Relaxed structures from a DFT study of the C54 TiSi2(001) / 7 atomic planes of Ta-terminated rock-salt TaN(111) / C54 TiSi2(001) junction

They can include metastable forms and reference structures, such as a clean host or a free molecule. Learned potentials proposed many of the starting structures, and made any amorphous part.

The stack (21 N, 60 Si, 28 Ta and 30 Ti atoms), relaxed in r2SCAN under constraints:
139
Lattice="8.2271 0 0 -4.1135 7.1532 0 0 0 43" pbc="T T F"
Si 0.246 0.998 6.5
Si 2.919 0.998 6.5
Ti 5.696 0.998 6.5
Si -1.194 3.383 6.5
Ti 1.583 3.383 6.5
Si 4.36 3.383 6.5
Ti -2.531 5.767 6.5
Si 0.246 5.767 6.5
Si 2.919 5.767 6.5
Ti -0.474 2.191 8.631
Si 2.303 2.191 8.631
Si 4.976 2.191 8.631
Si -1.81 4.575 8.631
Si 0.862 4.575 8.631
Ti 3.64 4.575 8.631
Si -3.251 6.96 8.631
Ti -0.474 6.96 8.631
Si 2.303 6.96 8.631
Ti 1.585 5.77 10.749
Ti 1.581 0.995 10.779
Si 4.35 1.041 10.776
Si 7.013 1.002 10.805
Si 0.293 3.352 10.758
Si 2.918 3.369 10.805
Ti 5.708 3.38 10.782
Si -1.201 5.773 10.755
Si 4.366 5.771 10.799
Ti -0.49 4.528 12.82
Si 0.909 7.025 12.818
Si 2.316 4.622 12.877
Si 4.943 4.554 12.927
Si -1.821 6.925 12.895
Si 0.857 2.168 12.951
Ti 3.626 2.189 13.014
Si 6.45 2.223 12.964
Ti 3.646 6.972 12.964
Si 0.225 5.786 14.725
Ti 5.56 1.064 15.038
Ti 1.714 3.481 15.001
Ti -2.508 5.681 15.021
Si -0.925 3.428 15.129
Si 2.885 0.759 15.244
Si 4.366 3.41 15.232
Si 2.788 5.994 15.188
Si 0.206 0.968 15.253
Ta 0.31 5.913 17.18
Ta 6.051 3.764 17.334
Ta 3.265 4.719 17.324
Ta 6.761 0.67 17.437
Ta 3.761 1.797 17.425
Ta 0.709 2.772 17.366
Ta -2.654 6.954 17.414
N -0.279 4.243 18.504
N 4.949 5.264 18.637
N 2.009 6.126 18.627
N 5.564 1.988 18.672
N 2.511 3.226 18.691
N -0.811 7.069 18.659
N 0.176 1.111 18.792
Ta 2.063 1.39 19.651
Ta -0.984 2.615 19.928
Ta 4.48 3.493 19.874
Ta -1.501 5.317 19.894
Ta 5.009 0.287 20.045
Ta 1.358 4.576 20.02
Ta 3.72 6.499 20.06
N -2.6 6.892 20.965
N 3.73 1.749 21.061
N 0.873 2.723 21.11
N 6.808 0.91 21.192
N 3.162 4.617 21.217
N 0.054 5.908 21.277
N 5.982 3.792 21.366
Ta 1.979 6.195 22.304
Ta 0.38 1.015 22.443
Ta -0.371 4.106 22.366
Ta 4.863 5.367 22.4
Ta 2.977 0.157 22.487
Ta 5.413 1.995 22.461
Ta 2.556 2.925 22.522
N -0.877 2.389 23.645
N 1.384 4.475 23.553
N 4.857 0.272 23.688
N 4.306 3.543 23.651
N -1.597 5.511 23.686
N 3.677 6.593 23.754
N 1.92 1.268 24.001
Ta 6.051 3.7 24.933
Ta 3.078 4.848 24.919
Ta 0.174 5.76 24.944
Ta 6.588 0.818 25.013
Ta 3.789 1.761 25.047
Ta 0.91 2.787 24.996
Ta -2.795 6.694 25.206
Si 5.47 2.153 27.13
Si 1.41 4.591 27.114
Si -1.278 4.777 27.104
Si 2.536 2.169 27.247
Si 2.884 6.712 27.166
Ti 4.265 4.497 27.324
Ti -0.026 7.046 27.334
Ti -0.105 2.068 27.355
Si -2.758 6.935 27.643
Ti 6.205 3.373 29.349
Si 4.885 1.003 29.439
Si 3.383 3.341 29.403
Si 0.74 3.396 29.403
Ti 2.068 5.742 29.4
Si 7.512 0.939 29.486
Ti 2.09 1.031 29.541
Si 4.803 5.684 29.545
Si -0.694 5.788 29.459
Si 1.306 2.206 31.603
Ti 4.116 2.178 31.58
Si 6.908 2.189 31.556
Si 5.476 4.517 31.585
Ti 0.015 4.563 31.58
Si 2.809 4.56 31.56
Si -1.314 6.937 31.604
Si 1.343 6.941 31.563
Ti 4.126 6.942 31.613
Si 0.735 0.984 33.729
Si 3.408 0.984 33.729
Ti 6.185 0.984 33.729
Si -0.705 3.368 33.729
Ti 2.072 3.368 33.729
Si 4.849 3.368 33.729
Ti -2.042 5.752 33.729
Si 0.735 5.752 33.729
Si 3.408 5.752 33.729
Ti 0.015 2.176 35.861
Si 2.792 2.176 35.861
Si 5.465 2.176 35.861
Si -1.322 4.56 35.861
Si 1.351 4.56 35.861
Ti 4.128 4.56 35.861
Si -2.762 6.945 35.861
Ti 0.015 6.945 35.861
Si 2.792 6.945 35.861

The stack (21 N, 60 Si, 28 Ta and 30 Ti atoms), relaxed in r2SCAN under constraints:
139
Lattice="8.2271 0 0 -4.1135 7.1532 0 0 0 43" pbc="T T F"
Ti 2.089 1.147 6.5
Si 4.866 1.147 6.5
Si 7.539 1.147 6.5
Ti -2.025 3.532 6.5
Si 0.752 3.532 6.5
Si 3.425 3.532 6.5
Si -3.361 5.916 6.5
Si -0.688 5.916 6.5
Ti 2.089 5.916 6.5
Si -1.305 2.339 8.631
Si 1.368 2.339 8.631
Ti 4.145 2.339 8.631
Ti 0.032 4.724 8.631
Si 2.809 4.724 8.631
Si 5.482 4.724 8.631
Ti -4.082 7.108 8.631
Si -1.305 7.108 8.631
Si 1.368 7.108 8.631
Ti -2.023 5.919 10.749
Ti 6.2 1.144 10.779
Si 0.742 1.19 10.775
Si 3.405 1.151 10.805
Si -0.69 3.518 10.805
Ti 2.1 3.529 10.781
Si 4.912 3.501 10.758
Si 0.759 5.92 10.799
Si 3.418 5.921 10.755
Si 1.414 0.02 12.818
Ti 4.129 4.678 12.82
Si 1.335 4.703 12.927
Si -1.292 4.77 12.877
Si 2.798 7.073 12.894
Ti 0.018 2.337 13.014
Si 5.476 2.317 12.951
Si 2.842 2.372 12.964
Ti 0.038 7.121 12.964
Si -3.384 5.936 14.726
Ti 1.952 1.213 15.038
Ti -1.894 3.631 15.001
Ti 2.111 5.829 15.02
Si 3.694 3.577 15.128
Si 7.505 0.906 15.243
Si 0.757 3.558 15.232
Si -0.82 6.145 15.19
Si 4.825 1.117 15.253
Ta -3.297 6.059 17.181
Ta 2.443 3.911 17.333
Ta -0.343 4.866 17.323
Ta 3.153 0.817 17.437
Ta 0.154 1.944 17.424
Ta 5.328 2.919 17.366
Ta 1.965 7.102 17.414
N 4.34 4.39 18.506
N 1.341 5.412 18.633
N -1.598 6.273 18.629
N 7.921 0.062 18.659
N 1.954 2.136 18.674
N -1.095 3.372 18.691
N 4.795 1.255 18.793
Ta 6.682 1.537 19.652
Ta 3.636 2.76 19.928
Ta 0.875 3.645 19.876
Ta 3.114 5.461 19.896
Ta 1.401 0.434 20.046
Ta -2.247 4.722 20.021
Ta 0.115 6.643 20.061
N 2.022 7.04 20.966
N 0.124 1.897 21.058
N 5.493 2.868 21.112
N 3.2 1.054 21.193
N -0.445 4.761 21.219
N 4.672 6.055 21.274
N 2.378 3.932 21.37
Ta -1.628 6.337 22.303
Ta 4.999 1.159 22.443
Ta 4.252 4.253 22.366
Ta 1.258 5.51 22.397
Ta 7.6 0.304 22.487
Ta 1.802 2.136 22.464
Ta -1.049 3.067 22.522
N 3.742 2.534 23.646
N -2.22 4.617 23.554
N 1.252 0.414 23.691
N 0.7 3.687 23.651
N 3.022 5.657 23.688
N 0.071 6.735 23.752
N 6.539 1.414 24.002
Ta 2.444 3.843 24.934
Ta -0.528 4.992 24.919
Ta 4.793 5.902 24.944
Ta 2.982 0.96 25.014
Ta 0.182 1.904 25.048
Ta 5.528 2.932 25
Ta 1.823 6.843 25.208
Si 1.866 2.291 27.131
Si -2.197 4.73 27.115
Si 3.346 4.914 27.105
Si -1.07 2.305 27.25
Si -0.717 6.849 27.163
Ti 0.482 0.031 27.335
Ti 0.661 4.634 27.324
Ti 4.517 2.205 27.357
Si 1.865 7.071 27.645
Ti 2.601 3.511 29.35
Si 1.282 1.14 29.44
Si -0.221 3.478 29.403
Si 5.363 3.534 29.405
Ti -1.536 5.88 29.4
Si 3.908 1.077 29.488
Ti 6.712 1.168 29.542
Si 1.199 5.82 29.546
Si 3.929 5.925 29.461
Ti 0.512 2.316 31.581
Si 3.304 2.326 31.558
Si 5.929 2.344 31.604
Si -0.795 4.697 31.56
Si 1.872 4.654 31.586
Ti 4.638 4.701 31.581
Si -2.261 7.079 31.564
Ti 0.522 7.08 31.614
Si 3.309 7.075 31.605
Si -0.196 1.121 33.731
Ti 2.581 1.121 33.731
Si 5.358 1.121 33.731
Ti -1.533 3.506 33.731
Si 1.244 3.506 33.731
Si 3.917 3.506 33.731
Si -2.869 5.89 33.731
Si -0.196 5.89 33.731
Ti 2.581 5.89 33.731
Si -0.812 2.313 35.862
Si 1.861 2.313 35.862
Ti 4.638 2.313 35.862
Si -2.253 4.698 35.862
Ti 0.524 4.698 35.862
Si 3.301 4.698 35.862
Ti -3.589 7.082 35.862
Si -0.812 7.082 35.862
Si 1.861 7.082 35.862

The stack (21 N, 60 Si, 28 Ta and 30 Ti atoms), relaxed in r2SCAN under constraints:
139
Lattice="8.2271 0 0 -4.1135 7.1532 0 0 0 43" pbc="T T F"
Si 0.246 0.998 6.5
Si 2.919 0.998 6.5
Ti 5.696 0.998 6.5
Si -1.194 3.383 6.5
Ti 1.583 3.383 6.5
Si 4.36 3.383 6.5
Ti -2.531 5.767 6.5
Si 0.246 5.767 6.5
Si 2.919 5.767 6.5
Ti -0.474 2.191 8.631
Si 2.303 2.191 8.631
Si 4.976 2.191 8.631
Si -1.81 4.575 8.631
Si 0.862 4.575 8.631
Ti 3.64 4.575 8.631
Si -3.251 6.96 8.631
Ti -0.474 6.96 8.631
Si 2.303 6.96 8.631
Ti 5.701 3.385 10.749
Ti 1.595 0.995 10.782
Si 4.405 0.967 10.758
Si 7.036 0.983 10.802
Si 0.258 3.386 10.798
Si 2.913 3.387 10.757
Si -1.214 5.774 10.81
Ti 1.583 5.761 10.78
Si 4.349 5.809 10.772
Ti 3.634 2.148 12.826
Si 5.027 4.652 12.812
Si 0.832 2.169 12.926
Si 6.438 2.232 12.87
Si 2.293 4.538 12.9
Si 0.861 6.935 12.945
Ti -0.467 4.588 12.968
Si -1.777 7.002 12.975
Ti 3.628 6.956 13.014
Si 4.37 3.421 14.724
Ti 5.837 1.088 14.993
Ti 1.625 3.27 15.022
Ti -2.651 5.823 15.047
Si 3.229 1.11 15.144
Si 0.254 1.007 15.236
Si -1.307 3.597 15.201
Si 2.876 5.537 15.235
Si 0.225 5.704 15.241
Ta 4.402 3.395 17.186
Ta 4.81 0.314 17.33
Ta 1.924 1.356 17.322
Ta -0.863 2.316 17.33
Ta 1.457 4.51 17.414
Ta 3.771 6.536 17.428
Ta -1.483 5.367 17.453
N 6.566 0.735 18.628
N 3.747 1.739 18.624
N 5.997 3.655 18.65
N 3.23 4.641 18.557
N -2.58 6.789 18.648
N 0.91 2.709 18.714
N 0.329 5.883 18.775
Ta -0.389 4.102 19.661
Ta 0.198 0.854 19.905
Ta 4.827 5.178 19.901
Ta 2.183 6.132 19.9
Ta 5.438 1.976 20.032
Ta 2.69 3.071 20.046
Ta 3.2 0.072 20.075
N -0.886 2.41 20.968
N 1.341 4.423 21.099
N -1.517 5.363 21.07
N 5.027 0.132 21.246
N 1.852 1.459 21.189
N 4.556 3.515 21.234
N 3.768 6.499 21.384
Ta 3.789 1.723 22.303
Ta 3.153 4.691 22.346
Ta 6.687 0.862 22.438
Ta -2.568 6.795 22.377
Ta 0.665 2.779 22.477
Ta -1.878 3.717 22.487
Ta 0.187 5.633 22.511
N 3.223 0.055 23.613
N 5.054 5.087 23.642
N 2.002 6.164 23.65
N 0.264 1.008 23.69
N 5.479 2.135 23.749
N 2.571 3.005 23.656
N -0.278 3.947 24.004
Ta 4.918 0.386 24.925
Ta 3.774 6.4 24.949
Ta 2.007 1.309 24.961
Ta 4.302 3.525 25.034
Ta -1.337 5.453 24.962
Ta 1.547 4.462 25.081
Ta -0.949 2.212 25.196
Si 3.268 0.15 27.117
Si 0.55 0.351 27.115
Si 3.216 4.877 27.147
Si 4.727 2.28 27.186
Ti 6.107 0.062 27.332
Ti 1.82 2.615 27.341
Ti -2.367 4.793 27.347
Si 0.272 4.909 27.256
Si -0.911 2.509 27.632
Ti 3.911 1.312 29.41
Si 2.613 3.725 29.449
Si -1.532 6.119 29.399
Si 1.112 6.064 29.412
Ti 3.933 6.096 29.359
Si 6.651 1.259 29.546
Si 1.151 1.357 29.464
Si 5.243 3.662 29.483
Ti -0.184 3.751 29.542
Ti 1.858 0.131 31.583
Si 4.651 0.129 31.567
Si 7.317 0.089 31.589
Si 0.528 2.507 31.608
Si 3.186 2.51 31.569
Ti 5.968 2.512 31.616
Si -0.964 4.928 31.606
Ti 1.845 4.901 31.586
Si 4.638 4.91 31.56
Ti -0.2 1.322 33.734
Si 2.577 1.322 33.734
Si 5.25 1.322 33.734
Si -1.536 3.706 33.734
Si 1.137 3.706 33.734
Ti 3.914 3.706 33.734
Si -2.977 6.09 33.734
Ti -0.2 6.09 33.734
Si 2.577 6.09 33.734
Si 0.521 0.129 35.865
Si 3.194 0.129 35.865
Ti 5.971 0.129 35.865
Si -0.92 2.514 35.865
Ti 1.857 2.514 35.865
Si 4.634 2.514 35.865
Ti -2.256 4.898 35.865
Si 0.521 4.898 35.865
Si 3.194 4.898 35.865

One of the parted halves (21 N, 30 Si, 28 Ta and 15 Ti atoms), relaxed in r2SCAN with the first 18 atoms held:
94
Lattice="8.2271 0 0 -4.1135 7.1532 0 0 0 43" pbc="T T F"
Si 0.246 0.998 6.5
Si 2.919 0.998 6.5
Ti 5.696 0.998 6.5
Si -1.194 3.383 6.5
Ti 1.583 3.383 6.5
Si 4.36 3.383 6.5
Ti -2.531 5.767 6.5
Si 0.246 5.767 6.5
Si 2.919 5.767 6.5
Ti -0.474 2.191 8.631
Si 2.303 2.191 8.631
Si 4.976 2.191 8.631
Si -1.81 4.575 8.631
Si 0.862 4.575 8.631
Ti 3.64 4.575 8.631
Si -3.251 6.96 8.631
Ti -0.474 6.96 8.631
Si 2.303 6.96 8.631
Ti 5.701 3.385 10.75
Ti 1.596 0.995 10.78
Si 4.405 0.968 10.757
Si 7.035 0.984 10.804
Si 0.26 3.385 10.795
Si 2.91 3.388 10.757
Si -1.213 5.771 10.805
Ti 1.584 5.762 10.781
Si 4.349 5.809 10.773
Ti 3.631 2.147 12.822
Si 5.027 4.653 12.815
Si 0.828 2.167 12.918
Si 6.435 2.232 12.873
Si 2.291 4.539 12.903
Ti -0.465 4.589 12.963
Si 0.86 6.934 12.95
Si -1.778 6.997 12.969
Ti 3.626 6.953 13.017
Si 4.384 3.399 14.719
Ti 5.821 1.086 15.001
Ti 1.611 3.271 15.016
Si 3.192 1.077 15.118
Ti -2.646 5.829 15.055
Si 0.24 1.006 15.241
Si -1.288 3.599 15.185
Si 2.902 5.514 15.246
Si 0.205 5.715 15.243
Ta 4.374 3.504 17.173
Ta 4.764 0.367 17.346
Ta 1.923 1.367 17.323
Ta -0.866 2.347 17.328
Ta 1.42 4.523 17.394
Ta 3.784 6.578 17.428
Ta -1.489 5.381 17.472
N 3.736 1.866 18.545
N 6.55 0.741 18.576
N 6.006 3.651 18.626
N 3.169 4.697 18.576
N 0.886 2.75 18.719
N -2.648 6.813 18.701
N 0.382 5.864 18.751
Ta -0.401 4.136 19.711
Ta 3.27 0.14 19.867
Ta 4.812 5.145 19.863
Ta 2.188 6.197 19.926
Ta 0.116 0.938 19.953
Ta 5.422 1.996 19.951
Ta 2.635 3.099 20.034
N 1.268 4.538 21.088
N 4.949 0.183 21.228
N 1.96 1.2 21.169
N -0.92 2.529 21.157
N 4.597 3.538 21.215
N -1.487 5.475 21.17
N 3.949 6.404 21.35
Ta 6.771 0.697 22.291
Ta 3.833 1.792 22.269
Ta 1.019 2.732 22.328
Ta 3.113 4.638 22.348
Ta -1.982 3.818 22.633
Ta 0.236 5.749 22.611
Ta -2.579 6.729 22.666
N 0.299 1.063 23.649
N 5.541 2.011 23.635
N 3.35 0.211 23.673
N 2.684 3.025 23.73
N -0.121 3.903 23.745
N 4.786 5.033 23.678
N 2.118 6.107 23.653
Ta -1.43 5.441 24.819
Ta 5.044 0.28 24.931
Ta 2.05 1.351 24.919
Ta -0.927 2.327 24.916
Ta 4.462 3.39 24.943
Ta 3.843 6.493 24.917
Ta 1.481 4.45 24.957

One of the parted halves (30 Si and 15 Ti atoms), relaxed in r2SCAN with the first 18 atoms held:
45
Lattice="8.2271 0 0 -4.1135 7.1532 0 0 0 43" pbc="T T F"
Ti -0.2 1.322 33.734
Si 2.577 1.322 33.734
Si 5.25 1.322 33.734
Si -1.536 3.706 33.734
Si 1.137 3.706 33.734
Ti 3.914 3.706 33.734
Si -2.977 6.09 33.734
Ti -0.2 6.09 33.734
Si 2.577 6.09 33.734
Si 0.521 0.129 35.865
Si 3.194 0.129 35.865
Ti 5.971 0.129 35.865
Si -0.92 2.514 35.865
Ti 1.857 2.514 35.865
Si 4.634 2.514 35.865
Ti -2.256 4.898 35.865
Si 0.521 4.898 35.865
Si 3.194 4.898 35.865
Si 3.151 0.055 27.33
Ti 5.97 0.129 27.335
Si 0.559 0.2 27.328
Si -0.963 2.43 27.334
Ti 1.856 2.514 27.337
Si 4.672 2.591 27.332
Si 3.157 4.825 27.33
Ti -2.256 4.897 27.336
Si 0.565 4.981 27.334
Ti 3.912 1.322 29.428
Ti -0.2 3.706 29.425
Ti 3.914 6.09 29.43
Si 1.137 1.321 29.468
Si 6.689 1.318 29.471
Si 2.576 3.706 29.469
Si 5.251 3.707 29.47
Si -1.537 6.09 29.469
Si 1.138 6.094 29.471
Ti 1.857 0.129 31.599
Si 4.642 0.138 31.593
Si 7.298 0.12 31.594
Si 0.53 2.523 31.592
Si 3.184 2.506 31.593
Ti 5.97 2.514 31.599
Si -0.928 4.889 31.592
Ti 1.857 4.898 31.599
Si 4.644 4.906 31.594
